Relaxed structures from a DFT study of an adlayer of Me-amd on Ru(0001)

They can include metastable forms and reference structures, such as a clean host or a free molecule. Learned potentials proposed many of the starting structures, and made any amorphous part.

A slab (C12H27N6Ru100), relaxed in rev-vdW-DF2 with the first 50 atoms held:
145
Lattice="13.5531 0 0 -6.7765 11.7373 0 0 0 25" pbc="T T F"
Ru 0 1.565 6
Ru 2.711 1.565 6
Ru 5.421 1.565 6
Ru 8.132 1.565 6
Ru 10.842 1.565 6
Ru -1.355 3.912 6
Ru 1.355 3.912 6
Ru 4.066 3.912 6
Ru 6.777 3.912 6
Ru 9.487 3.912 6
Ru -2.711 6.26 6
Ru 0 6.26 6
Ru 2.711 6.26 6
Ru 5.421 6.26 6
Ru 8.132 6.26 6
Ru -4.066 8.607 6
Ru -1.355 8.607 6
Ru 1.355 8.607 6
Ru 4.066 8.607 6
Ru 6.776 8.607 6
Ru -5.421 10.955 6
Ru -2.711 10.955 6
Ru 0 10.955 6
Ru 2.711 10.955 6
Ru 5.421 10.955 6
Ru 1.355 0.782 8.138
Ru 4.066 0.782 8.138
Ru 6.777 0.782 8.138
Ru 9.487 0.782 8.138
Ru 12.198 0.782 8.138
Ru 0 3.13 8.138
Ru 2.711 3.13 8.138
Ru 5.421 3.13 8.138
Ru 8.132 3.13 8.138
Ru 10.843 3.13 8.138
Ru -1.355 5.477 8.138
Ru 1.355 5.477 8.138
Ru 4.066 5.477 8.138
Ru 6.777 5.477 8.138
Ru 9.487 5.477 8.138
Ru -2.711 7.825 8.138
Ru 0 7.825 8.138
Ru 2.711 7.825 8.138
Ru 5.421 7.825 8.138
Ru 8.132 7.825 8.138
Ru -4.066 10.172 8.138
Ru -1.355 10.172 8.138
Ru 1.355 10.172 8.138
Ru 4.066 10.172 8.138
Ru 6.777 10.172 8.138
Ru 0.006 1.575 10.275
Ru 2.705 1.563 10.273
Ru 5.413 1.569 10.277
Ru 8.128 1.554 10.262
Ru 10.837 1.57 10.278
Ru -1.356 3.912 10.272
Ru 1.349 3.913 10.273
Ru 4.068 3.906 10.279
Ru 6.77 3.917 10.282
Ru 9.494 3.917 10.258
Ru -2.717 6.257 10.272
Ru 0.01 6.268 10.263
Ru 2.71 6.264 10.28
Ru 5.427 6.263 10.278
Ru 8.13 6.264 10.296
Ru -4.07 8.605 10.275
Ru -1.356 8.602 10.254
Ru 1.353 8.611 10.27
Ru 4.065 8.611 10.275
Ru 6.776 8.618 10.28
Ru 5.422 10.945 10.277
Ru -5.423 10.958 10.269
Ru -2.712 10.961 10.269
Ru 0.001 10.957 10.275
Ru 2.713 10.959 10.272
Ru 6.774 0.749 12.326
Ru 4.076 0.78 12.327
Ru 9.472 0.762 12.332
Ru 12.151 0.809 12.308
Ru 0.029 3.132 12.331
Ru 2.672 3.142 12.334
Ru 8.132 3.08 12.295
Ru 1.382 5.472 12.325
Ru 4.016 5.511 12.325
Ru -2.705 7.822 12.315
Ru 2.712 7.832 12.338
Ru 8.14 7.826 12.334
Ru 0.013 7.856 12.323
Ru 5.391 7.852 12.331
Ru -1.325 10.169 12.317
Ru 1.36 10.188 12.344
Ru 4.047 10.158 12.337
Ru 1.329 0.764 12.394
Ru 5.413 3.143 12.403
Ru 10.816 3.155 12.382
Ru 9.517 5.449 12.376
Ru -1.325 5.503 12.377
Ru 6.749 5.486 12.393
Ru -4.046 10.152 12.383
Ru 6.797 10.204 12.396
N 10.151 4.254 14.212
N -6.144 11.402 14.224
H 12.181 0.412 14.341
H 8.169 3.437 14.311
N 5.425 3.365 14.48
N 6.514 5.423 14.465
N -1.438 5.458 14.464
N -4.164 10.213 14.462
H 4.831 1.374 14.709
H 7.864 7.009 14.683
H -0.045 6.985 14.768
H -2.748 8.712 14.765
C 9.081 3.56 14.942
C 13.09 0.292 14.979
C -2.379 4.727 15.011
C -5.105 10.946 15.012
C 5.805 4.486 15.109
C 7.026 6.55 15.241
C 4.782 2.32 15.274
H 9.38 2.554 15.28
C -0.409 6.082 15.286
C -3.132 9.602 15.291
H -0.2 1.292 15.363
H 0.463 5.414 15.41
H 6.264 7.338 15.393
H -2.272 10.283 15.435
H 3.712 2.537 15.46
H 8.716 4.156 15.798
H 5.965 11.38 15.802
H 5.296 2.155 16.238
H 7.421 6.236 16.224
H -0.789 6.389 16.274
H -3.519 9.278 16.271
C -2.35 4.358 16.474
C -5.055 11.329 16.47
H 1.38 0.627 16.603
H 10.898 3.312 16.608
C 5.411 4.706 16.554
H 4.462 4.205 16.778
H 5.282 5.775 16.761
H -1.346 4.474 16.893
H -4.035 11.257 16.861
H 10.51 4.979 17.065
H -5.707 10.687 17.084
H 6.169 4.316 17.254

A slab (C12H27N6Ru100), relaxed in rev-vdW-DF2 with the first 50 atoms held:
145
Lattice="13.5531 0 0 -6.7765 11.7373 0 0 0 25" pbc="T T F"
Ru 0 1.565 6
Ru 2.711 1.565 6
Ru 5.421 1.565 6
Ru 8.132 1.565 6
Ru 10.842 1.565 6
Ru -1.355 3.912 6
Ru 1.355 3.912 6
Ru 4.066 3.912 6
Ru 6.777 3.912 6
Ru 9.487 3.912 6
Ru -2.711 6.26 6
Ru 0 6.26 6
Ru 2.711 6.26 6
Ru 5.421 6.26 6
Ru 8.132 6.26 6
Ru -4.066 8.607 6
Ru -1.355 8.607 6
Ru 1.355 8.607 6
Ru 4.066 8.607 6
Ru 6.776 8.607 6
Ru -5.421 10.955 6
Ru -2.711 10.955 6
Ru 0 10.955 6
Ru 2.711 10.955 6
Ru 5.421 10.955 6
Ru 1.355 0.782 8.138
Ru 4.066 0.782 8.138
Ru 6.777 0.782 8.138
Ru 9.487 0.782 8.138
Ru 12.198 0.782 8.138
Ru 0 3.13 8.138
Ru 2.711 3.13 8.138
Ru 5.421 3.13 8.138
Ru 8.132 3.13 8.138
Ru 10.843 3.13 8.138
Ru -1.355 5.477 8.138
Ru 1.355 5.477 8.138
Ru 4.066 5.477 8.138
Ru 6.777 5.477 8.138
Ru 9.487 5.477 8.138
Ru -2.711 7.825 8.138
Ru 0 7.825 8.138
Ru 2.711 7.825 8.138
Ru 5.421 7.825 8.138
Ru 8.132 7.825 8.138
Ru -4.066 10.172 8.138
Ru -1.355 10.172 8.138
Ru 1.355 10.172 8.138
Ru 4.066 10.172 8.138
Ru 6.777 10.172 8.138
Ru 0.004 1.569 10.277
Ru 2.71 1.567 10.268
Ru 5.422 1.562 10.278
Ru 8.13 1.56 10.278
Ru 10.839 1.567 10.269
Ru -1.358 3.911 10.27
Ru 1.35 3.917 10.283
Ru 4.063 3.912 10.263
Ru 6.778 3.921 10.281
Ru 9.487 3.914 10.27
Ru -2.717 6.264 10.277
Ru 0.005 6.255 10.281
Ru 2.705 6.259 10.283
Ru 5.424 6.257 10.283
Ru 8.13 6.255 10.282
Ru -4.07 8.608 10.269
Ru -1.362 8.607 10.278
Ru 1.352 8.611 10.264
Ru 4.065 8.612 10.283
Ru 6.777 8.607 10.263
Ru -5.418 10.96 10.278
Ru -2.711 10.955 10.271
Ru 0 10.955 10.268
Ru 2.716 10.957 10.282
Ru 5.412 10.954 10.282
Ru 1.371 0.759 12.327
Ru 4.074 0.782 12.344
Ru 6.748 0.781 12.327
Ru 12.235 0.792 12.319
Ru 2.756 3.103 12.323
Ru 5.411 3.103 12.329
Ru 8.121 3.094 12.319
Ru 10.841 3.13 12.31
Ru -1.383 5.506 12.318
Ru 4.069 5.476 12.323
Ru -0.02 7.847 12.33
Ru 2.706 7.824 12.323
Ru 5.422 7.828 12.322
Ru -2.7 7.85 12.327
Ru 8.129 7.875 12.325
Ru 1.312 10.148 12.324
Ru -4.07 10.18 12.345
Ru -1.358 10.164 12.344
Ru 6.807 10.178 12.328
Ru 9.489 0.774 12.401
Ru 0.005 3.136 12.399
Ru 1.351 5.468 12.411
Ru 6.787 5.477 12.414
Ru 9.481 5.481 12.4
Ru 4.059 10.179 12.412
N 9.547 0.627 14.476
N 0.11 3.252 14.475
N 1.239 5.288 14.489
N 7.003 5.459 14.491
N 9.331 5.505 14.475
N 3.967 10.367 14.489
H 12.342 1.627 14.604
H 8.809 2.586 14.604
H 4.955 5.05 14.649
H -2.153 5.182 14.599
H 1.91 7.266 14.649
H 5.34 8.793 14.647
C 0.737 4.229 15.14
C 8.171 5.551 15.142
C 3.304 11.333 15.141
C 8.914 1.694 15.249
C -0.493 2.167 15.247
C -2.98 5.525 15.247
C 5.785 5.383 15.295
C 1.788 6.379 15.294
C 4.636 9.345 15.293
H 0.258 1.43 15.589
H 7.901 1.417 15.592
H -2.722 6.542 15.596
H 2.783 6.131 15.709
H 5.503 6.365 15.718
H 3.923 8.611 15.713
H 9.526 1.999 16.117
H -1.063 2.541 16.117
H 5.87 4.648 16.115
H 10.538 4.837 16.111
H 1.114 6.669 16.119
H 5.229 9.784 16.115
C 0.892 4.131 16.642
C 8.178 5.719 16.646
C 3.146 11.252 16.644
H 0.952 3.086 16.963
H 1.803 4.638 16.978
H 7.287 6.257 16.986
H 9.057 6.284 16.975
H 3.137 10.211 16.984
H 2.207 11.717 16.965
H 10.749 0.028 17.165
H 0.04 4.597 17.166
H 8.194 4.742 17.16

A slab (C12H27N6Ru100), relaxed in rev-vdW-DF2 with the first 50 atoms held:
145
Lattice="13.5531 0 0 -6.7765 11.7373 0 0 0 25" pbc="T T F"
Ru 0 1.565 6
Ru 2.711 1.565 6
Ru 5.421 1.565 6
Ru 8.132 1.565 6
Ru 10.842 1.565 6
Ru -1.355 3.912 6
Ru 1.355 3.912 6
Ru 4.066 3.912 6
Ru 6.777 3.912 6
Ru 9.487 3.912 6
Ru -2.711 6.26 6
Ru 0 6.26 6
Ru 2.711 6.26 6
Ru 5.421 6.26 6
Ru 8.132 6.26 6
Ru -4.066 8.607 6
Ru -1.355 8.607 6
Ru 1.355 8.607 6
Ru 4.066 8.607 6
Ru 6.776 8.607 6
Ru -5.421 10.955 6
Ru -2.711 10.955 6
Ru 0 10.955 6
Ru 2.711 10.955 6
Ru 5.421 10.955 6
Ru 1.355 0.782 8.138
Ru 4.066 0.782 8.138
Ru 6.777 0.782 8.138
Ru 9.487 0.782 8.138
Ru 12.198 0.782 8.138
Ru 0 3.13 8.138
Ru 2.711 3.13 8.138
Ru 5.421 3.13 8.138
Ru 8.132 3.13 8.138
Ru 10.843 3.13 8.138
Ru -1.355 5.477 8.138
Ru 1.355 5.477 8.138
Ru 4.066 5.477 8.138
Ru 6.777 5.477 8.138
Ru 9.487 5.477 8.138
Ru -2.711 7.825 8.138
Ru 0 7.825 8.138
Ru 2.711 7.825 8.138
Ru 5.421 7.825 8.138
Ru 8.132 7.825 8.138
Ru -4.066 10.172 8.138
Ru -1.355 10.172 8.138
Ru 1.355 10.172 8.138
Ru 4.066 10.172 8.138
Ru 6.777 10.172 8.138
Ru 0.002 1.568 10.277
Ru 2.709 1.557 10.264
Ru 5.422 1.563 10.255
Ru 8.13 1.569 10.274
Ru 10.841 1.57 10.259
Ru -1.361 3.898 10.265
Ru 1.358 3.913 10.267
Ru 4.071 3.9 10.271
Ru 6.783 3.905 10.275
Ru 9.485 3.916 10.282
Ru -2.724 6.267 10.276
Ru 0.013 6.267 10.275
Ru 2.689 6.267 10.284
Ru 5.433 6.266 10.279
Ru 8.136 6.257 10.273
Ru -4.069 8.606 10.269
Ru -1.358 8.606 10.28
Ru 1.356 8.604 10.278
Ru 4.06 8.607 10.271
Ru 6.772 8.603 10.281
Ru -5.423 10.955 10.284
Ru -2.71 10.955 10.273
Ru 0.002 10.952 10.28
Ru 2.71 10.955 10.266
Ru 5.424 10.955 10.268
Ru 1.346 0.749 12.333
Ru 4.079 0.746 12.324
Ru 6.766 0.76 12.329
Ru 9.487 0.782 12.309
Ru 12.215 0.811 12.327
Ru 5.441 3.125 12.317
Ru 10.869 3.084 12.32
Ru 4.093 5.439 12.293
Ru -1.377 5.504 12.291
Ru 6.75 5.491 12.32
Ru 0.004 7.849 12.338
Ru 8.109 7.841 12.334
Ru -2.703 7.857 12.329
Ru -4.07 10.176 12.344
Ru -1.352 10.167 12.346
Ru 1.329 10.179 12.333
Ru 6.809 10.178 12.337
Ru 2.735 3.11 12.378
Ru 8.144 3.137 12.41
Ru 0.004 3.154 12.382
Ru 1.317 5.437 12.382
Ru 9.468 5.479 12.406
Ru 2.739 7.838 12.396
Ru 5.39 7.809 12.387
Ru 4.059 10.198 12.381
N 0.596 4.328 14.212
N 4.059 7.746 14.218
H 3.694 5.639 14.312
H -1.051 5.693 14.299
N 2.59 3.167 14.46
N 8.292 3.275 14.492
N 9.35 5.352 14.481
N 4.089 10.055 14.46
H 10.55 0.366 14.712
H 7.689 1.275 14.658
H 4.549 2.51 14.729
H -3.025 7.081 14.652
C -0.511 4.955 14.946
C 1.497 3.647 15.007
C 4.028 6.48 14.965
C 4.195 8.869 15.011
C 8.731 4.362 15.139
C 7.774 2.169 15.296
C 3.605 2.533 15.296
H -1.254 4.226 15.31
C -3.727 6.49 15.264
C 4.14 11.248 15.3
H 5.012 6.202 15.379
H 3.343 1.484 15.526
H 9.005 7.174 15.549
H 5.177 11.485 15.601
H 6.767 2.379 15.703
H -0.147 5.583 15.779
H 3.267 6.502 15.768
H 8.449 1.913 16.132
H 3.779 3.088 16.234
H -3.187 6.176 16.175
H 3.504 11.148 16.196
C 1.183 3.439 16.466
C 4.486 8.707 16.48
H 0.123 3.182 16.591
C 8.508 4.492 16.632
H 5.202 7.89 16.642
H 1.781 2.628 16.891
H 8.289 5.533 16.9
H 4.913 9.62 16.904
H 7.67 3.873 16.967
H 3.572 8.461 17.045
H 1.37 4.352 17.056
H 9.401 4.186 17.204

A slab (C16H36N8Ru100), relaxed in rev-vdW-DF2 with the first 50 atoms held:
160
Lattice="13.5531 0 0 -6.7765 11.7373 0 0 0 25" pbc="T T F"
Ru 0 1.565 6
Ru 2.711 1.565 6
Ru 5.421 1.565 6
Ru 8.132 1.565 6
Ru 10.842 1.565 6
Ru -1.355 3.912 6
Ru 1.355 3.912 6
Ru 4.066 3.912 6
Ru 6.777 3.912 6
Ru 9.487 3.912 6
Ru -2.711 6.26 6
Ru 0 6.26 6
Ru 2.711 6.26 6
Ru 5.421 6.26 6
Ru 8.132 6.26 6
Ru -4.066 8.607 6
Ru -1.355 8.607 6
Ru 1.355 8.607 6
Ru 4.066 8.607 6
Ru 6.776 8.607 6
Ru -5.421 10.955 6
Ru -2.711 10.955 6
Ru 0 10.955 6
Ru 2.711 10.955 6
Ru 5.421 10.955 6
Ru 1.355 0.782 8.138
Ru 4.066 0.782 8.138
Ru 6.777 0.782 8.138
Ru 9.487 0.782 8.138
Ru 12.198 0.782 8.138
Ru 0 3.13 8.138
Ru 2.711 3.13 8.138
Ru 5.421 3.13 8.138
Ru 8.132 3.13 8.138
Ru 10.843 3.13 8.138
Ru -1.355 5.477 8.138
Ru 1.355 5.477 8.138
Ru 4.066 5.477 8.138
Ru 6.777 5.477 8.138
Ru 9.487 5.477 8.138
Ru -2.711 7.825 8.138
Ru 0 7.825 8.138
Ru 2.711 7.825 8.138
Ru 5.421 7.825 8.138
Ru 8.132 7.825 8.138
Ru -4.066 10.172 8.138
Ru -1.355 10.172 8.138
Ru 1.355 10.172 8.138
Ru 4.066 10.172 8.138
Ru 6.777 10.172 8.138
Ru -0.001 1.565 10.274
Ru 2.708 1.562 10.266
Ru 5.423 1.569 10.277
Ru 8.132 1.568 10.259
Ru 10.844 1.565 10.273
Ru -1.357 3.92 10.286
Ru 1.355 3.909 10.264
Ru 4.07 3.907 10.274
Ru 6.769 3.92 10.283
Ru 9.49 3.913 10.268
Ru -2.705 6.255 10.281
Ru -0.007 6.263 10.275
Ru 2.708 6.261 10.285
Ru 5.423 6.26 10.275
Ru 8.126 6.261 10.281
Ru -4.066 8.612 10.28
Ru -1.356 8.608 10.253
Ru 1.352 8.616 10.28
Ru 4.065 8.611 10.276
Ru 6.771 8.61 10.259
Ru 2.709 10.946 10.286
Ru -5.413 10.955 10.288
Ru -2.719 10.952 10.286
Ru 0.004 10.953 10.276
Ru 5.423 10.955 10.273
Ru 4.103 0.787 12.317
Ru 6.775 0.783 12.315
Ru 9.479 0.813 12.313
Ru 12.199 0.782 12.304
Ru 0.032 3.121 12.314
Ru 8.153 3.104 12.307
Ru 2.698 3.155 12.317
Ru 1.382 5.479 12.324
Ru 4.016 5.495 12.329
Ru 9.474 5.504 12.313
Ru -2.714 7.819 12.323
Ru 0.002 7.823 12.324
Ru 2.711 7.775 12.326
Ru 5.415 7.816 12.324
Ru 8.13 7.818 12.319
Ru -1.35 10.179 12.321
Ru 6.756 10.153 12.317
Ru 1.361 0.776 12.412
Ru 5.434 3.132 12.401
Ru 10.843 3.135 12.413
Ru -1.355 5.47 12.411
Ru 6.772 5.475 12.405
Ru -4.072 10.174 12.416
Ru 1.364 10.18 12.415
Ru 4.066 10.167 12.406
N 1.422 0.616 14.497
N 5.529 3.275 14.477
N 10.94 3.289 14.5
N 6.783 5.237 14.483
N -1.399 5.278 14.493
N 1.571 10.215 14.495
N 3.901 10.181 14.487
N -4.183 10.339 14.504
H 9.569 1.711 14.644
H 4.093 1.755 14.617
H 0.653 2.563 14.62
H -0.591 7.204 14.636
H -2.918 8.675 14.643
H 5.965 9.833 14.609
H -0.503 9.972 14.641
H 7.581 7.162 14.661
C 6.239 4.2 15.134
C 2.74 10.256 15.149
C -1.943 4.247 15.153
C -4.815 11.323 15.16
C 0.821 1.694 15.28
C 4.836 2.256 15.262
C 10.274 2.259 15.293
C -0.743 6.321 15.279
C 7.469 6.253 15.276
C -3.536 9.302 15.306
C 5.132 10.125 15.273
C 0.349 10.221 15.295
H 5.524 1.473 15.636
H 8.487 5.935 15.576
H 0.257 6.008 15.637
H -0.16 1.407 15.704
H 10.986 1.517 15.703
H 5.393 11.106 15.715
H 0.14 11.217 15.732
H -4.267 8.632 15.798
H 1.48 2.037 16.099
H 4.284 2.692 16.115
H 9.682 2.684 16.125
H -1.355 6.644 16.141
H 5.082 9.368 16.076
H 0.375 9.47 16.106
H -2.867 9.726 16.078
H 6.897 6.538 16.178
C 6.447 4.065 16.628
C -1.783 4.167 16.657
C 2.74 10.393 16.657
C -4.919 11.262 16.67
H 6.39 3.017 16.942
H 7.43 4.452 16.921
H 0.975 0.06 17.034
H 11.689 3.136 17.016
H -0.804 4.555 16.966
H -4.986 10.226 17.02
H 3.662 10.86 17.018
H 1.897 11.006 16.997
H 2.651 9.408 17.145
H -4.033 11.715 17.148
H 5.685 4.627 17.193
H -2.552 4.764 17.176

A slab (C16H36N8Ru100), relaxed in rev-vdW-DF2 with the first 50 atoms held:
160
Lattice="13.5531 0 0 -6.7765 11.7373 0 0 0 25" pbc="T T F"
Ru 0 1.565 6
Ru 2.711 1.565 6
Ru 5.421 1.565 6
Ru 8.132 1.565 6
Ru 10.842 1.565 6
Ru -1.355 3.912 6
Ru 1.355 3.912 6
Ru 4.066 3.912 6
Ru 6.777 3.912 6
Ru 9.487 3.912 6
Ru -2.711 6.26 6
Ru 0 6.26 6
Ru 2.711 6.26 6
Ru 5.421 6.26 6
Ru 8.132 6.26 6
Ru -4.066 8.607 6
Ru -1.355 8.607 6
Ru 1.355 8.607 6
Ru 4.066 8.607 6
Ru 6.776 8.607 6
Ru -5.421 10.955 6
Ru -2.711 10.955 6
Ru 0 10.955 6
Ru 2.711 10.955 6
Ru 5.421 10.955 6
Ru 1.355 0.782 8.138
Ru 4.066 0.782 8.138
Ru 6.777 0.782 8.138
Ru 9.487 0.782 8.138
Ru 12.198 0.782 8.138
Ru 0 3.13 8.138
Ru 2.711 3.13 8.138
Ru 5.421 3.13 8.138
Ru 8.132 3.13 8.138
Ru 10.843 3.13 8.138
Ru -1.355 5.477 8.138
Ru 1.355 5.477 8.138
Ru 4.066 5.477 8.138
Ru 6.777 5.477 8.138
Ru 9.487 5.477 8.138
Ru -2.711 7.825 8.138
Ru 0 7.825 8.138
Ru 2.711 7.825 8.138
Ru 5.421 7.825 8.138
Ru 8.132 7.825 8.138
Ru -4.066 10.172 8.138
Ru -1.355 10.172 8.138
Ru 1.355 10.172 8.138
Ru 4.066 10.172 8.138
Ru 6.777 10.172 8.138
Ru 0.001 1.571 10.281
Ru 2.713 1.568 10.285
Ru 5.407 1.579 10.261
Ru 8.146 1.578 10.286
Ru 10.84 1.567 10.265
Ru -1.351 3.915 10.281
Ru 1.359 3.902 10.294
Ru 4.065 3.911 10.279
Ru 6.781 3.912 10.278
Ru 9.479 3.909 10.278
Ru -2.709 6.264 10.277
Ru 0.003 6.267 10.275
Ru 2.707 6.267 10.269
Ru 5.418 6.262 10.27
Ru 8.128 6.261 10.261
Ru -4.067 8.605 10.269
Ru -1.354 8.614 10.287
Ru 1.357 8.609 10.284
Ru 4.063 8.608 10.277
Ru 6.775 8.605 10.262
Ru 0.004 10.941 10.266
Ru -5.425 10.955 10.268
Ru -2.713 10.957 10.272
Ru 2.706 10.96 10.272
Ru 5.416 10.959 10.273
Ru 1.326 0.751 12.32
Ru 6.787 0.791 12.283
Ru 12.217 0.763 12.318
Ru 5.414 3.158 12.322
Ru 10.864 3.165 12.316
Ru -1.373 5.487 12.316
Ru 1.356 5.485 12.312
Ru 4.089 5.484 12.31
Ru 6.764 5.497 12.328
Ru 9.502 5.501 12.325
Ru -2.728 7.793 12.326
Ru 5.446 7.827 12.331
Ru 8.119 7.794 12.323
Ru 1.358 10.191 12.309
Ru 4.088 10.181 12.318
Ru 6.746 10.179 12.32
Ru 4.098 0.753 12.375
Ru 9.489 0.793 12.414
Ru 0.006 3.13 12.402
Ru 2.705 3.144 12.411
Ru 8.145 3.133 12.415
Ru 0.013 7.835 12.415
Ru 2.704 7.829 12.414
Ru -4.088 10.155 12.38
Ru -1.391 10.22 12.366
N -1.962 11.373 14.223
H 6.837 0.303 14.307
N 9.389 0.934 14.502
N 8.285 2.987 14.503
N 0.165 3.189 14.48
N 2.489 3.308 14.489
N 2.525 7.844 14.503
N 0.193 7.897 14.498
N -3.981 10.251 14.461
H 11.697 2.662 14.632
H 7.59 4.962 14.637
H 4.58 7.457 14.646
H -1.888 7.675 14.639
H 3.835 10.977 14.637
H 4.556 3.071 14.676
H 8.019 8.89 14.769
C 5.941 0.211 14.968
C -3.019 10.959 15.008
C 1.317 3.374 15.135
C 8.803 1.942 15.162
C 1.36 7.925 15.158
C -1.071 3.122 15.258
C 3.71 3.449 15.276
C 7.77 4.101 15.3
C 3.749 7.771 15.299
C -1.032 7.903 15.294
C -5.046 9.718 15.305
C 3.173 11.575 15.286
H 5.73 1.209 15.385
H 3.938 4.505 15.517
H -5.824 10.48 15.5
H -1.436 4.124 15.554
H 4.028 8.748 15.736
H 2.388 10.895 15.673
H 6.807 3.857 15.789
H -1.227 8.89 15.754
H -0.494 11.273 15.776
H 10.566 0.194 16.132
H 8.49 4.431 16.07
H 3.676 7.024 16.111
H -1.018 7.135 16.089
H -0.963 2.489 16.158
H 3.674 2.867 16.216
H -4.659 9.329 16.262
C -3.073 11.341 16.467
H 4.223 0.551 16.649
C 1.298 3.688 16.617
C 8.716 1.889 16.674
C 1.353 8.052 16.668
H -4.113 11.452 16.799
H 0.354 4.163 16.907
H 2.115 4.371 16.881
H 8.61 0.857 17.029
H 7.861 2.462 17.047
H 2.276 8.508 17.039
H 0.511 8.667 17.008
H 9.624 2.307 17.142
H -2.598 10.575 17.105
H 1.416 2.777 17.229
H 1.251 7.064 17.151

A slab (C16H36N8Ru100), relaxed in rev-vdW-DF2 with the first 50 atoms held:
160
Lattice="13.5531 0 0 -6.7765 11.7373 0 0 0 25" pbc="T T F"
Ru 0 1.565 6
Ru 2.711 1.565 6
Ru 5.421 1.565 6
Ru 8.132 1.565 6
Ru 10.842 1.565 6
Ru -1.355 3.912 6
Ru 1.355 3.912 6
Ru 4.066 3.912 6
Ru 6.777 3.912 6
Ru 9.487 3.912 6
Ru -2.711 6.26 6
Ru 0 6.26 6
Ru 2.711 6.26 6
Ru 5.421 6.26 6
Ru 8.132 6.26 6
Ru -4.066 8.607 6
Ru -1.355 8.607 6
Ru 1.355 8.607 6
Ru 4.066 8.607 6
Ru 6.776 8.607 6
Ru -5.421 10.955 6
Ru -2.711 10.955 6
Ru 0 10.955 6
Ru 2.711 10.955 6
Ru 5.421 10.955 6
Ru 1.355 0.782 8.138
Ru 4.066 0.782 8.138
Ru 6.777 0.782 8.138
Ru 9.487 0.782 8.138
Ru 12.198 0.782 8.138
Ru 0 3.13 8.138
Ru 2.711 3.13 8.138
Ru 5.421 3.13 8.138
Ru 8.132 3.13 8.138
Ru 10.843 3.13 8.138
Ru -1.355 5.477 8.138
Ru 1.355 5.477 8.138
Ru 4.066 5.477 8.138
Ru 6.777 5.477 8.138
Ru 9.487 5.477 8.138
Ru -2.711 7.825 8.138
Ru 0 7.825 8.138
Ru 2.711 7.825 8.138
Ru 5.421 7.825 8.138
Ru 8.132 7.825 8.138
Ru -4.066 10.172 8.138
Ru -1.355 10.172 8.138
Ru 1.355 10.172 8.138
Ru 4.066 10.172 8.138
Ru 6.777 10.172 8.138
Ru -0.005 1.56 10.279
Ru 2.716 1.565 10.282
Ru 5.417 1.563 10.266
Ru 8.133 1.57 10.279
Ru 10.846 1.566 10.268
Ru -1.358 3.912 10.254
Ru 1.356 3.916 10.28
Ru 4.066 3.911 10.269
Ru 6.78 3.906 10.274
Ru 9.479 3.917 10.287
Ru -2.717 6.259 10.276
Ru 0.007 6.255 10.283
Ru 2.699 6.262 10.28
Ru 5.415 6.264 10.279
Ru 8.14 6.256 10.28
Ru -4.071 8.612 10.258
Ru -1.36 8.61 10.28
Ru 1.354 8.603 10.262
Ru 4.062 8.608 10.272
Ru 6.774 8.607 10.28
Ru -5.426 10.953 10.27
Ru -2.707 10.959 10.284
Ru -0.012 10.951 10.282
Ru 2.711 10.954 10.268
Ru 5.426 10.955 10.287
Ru 1.367 0.807 12.313
Ru 6.817 0.775 12.319
Ru 9.474 0.758 12.31
Ru -0.003 3.124 12.322
Ru 2.719 3.124 12.324
Ru 10.879 3.122 12.311
Ru 5.402 3.153 12.32
Ru -1.352 5.481 12.316
Ru 4.102 5.458 12.323
Ru 6.726 5.498 12.325
Ru -2.713 7.818 12.32
Ru -0.039 7.825 12.316
Ru 5.438 7.797 12.317
Ru 8.121 7.815 12.328
Ru -4.083 10.147 12.311
Ru 1.368 10.19 12.313
Ru 4.026 10.174 12.317
Ru 4.068 0.773 12.413
Ru 12.2 0.773 12.413
Ru 8.132 3.134 12.398
Ru 1.353 5.481 12.414
Ru 9.492 5.465 12.413
Ru 2.706 7.816 12.404
Ru -1.366 10.174 12.405
Ru 6.78 10.174 12.412
N 4.056 0.531 14.494
N 12.233 0.581 14.495
N 8.188 3.28 14.474
N 9.435 5.248 14.496
N 1.438 5.668 14.499
N 2.68 7.639 14.484
N -1.423 10.335 14.486
N 6.714 10.357 14.498
H 6.739 1.767 14.579
H 11.359 2.48 14.643
H 0.042 4.115 14.644
H 0.05 8.849 14.614
H 8.158 8.848 14.632
H 3.524 9.552 14.632
H 3.215 2.439 14.679
H -3.274 7.155 14.667
C 8.866 4.222 15.142
C 2.124 6.618 15.148
C -2.148 11.248 15.146
C 7.459 2.275 15.246
C 6.026 11.301 15.154
C 3.332 1.524 15.284
C 11.536 1.595 15.28
C 0.735 4.668 15.3
C -3.456 6.272 15.301
C 3.386 8.655 15.26
C -0.688 9.344 15.27
C 7.435 9.362 15.289
H 2.314 1.18 15.556
H 10.546 1.241 15.63
H 4.391 8.311 15.572
H 8.126 1.494 15.658
H 1.424 3.927 15.749
H -2.471 5.935 15.679
H -1.348 8.554 15.677
H 6.765 8.583 15.703
H 6.871 2.725 16.066
H 0.129 5.127 16.103
H -5.541 9.819 16.114
H -0.124 9.806 16.101
H 3.875 1.81 16.203
H 12.126 1.934 16.152
H 9.476 6.6 16.155
H 2.819 8.974 16.153
C 9.003 4.125 16.647
C -2.339 11.115 16.642
C 2.291 6.536 16.651
C 5.869 11.215 16.658
H 3.287 6.885 16.95
H -3.337 11.461 16.939
H 8.89 3.093 16.994
H 9.987 4.485 16.973
H 2.173 5.51 17.013
H -2.234 10.074 16.966
H 6.002 10.19 17.019
H 4.871 11.553 16.964
H 13.382 0.116 17.177
H 8.241 4.738 17.159
H 1.548 7.164 17.173
H -1.601 11.716 17.201
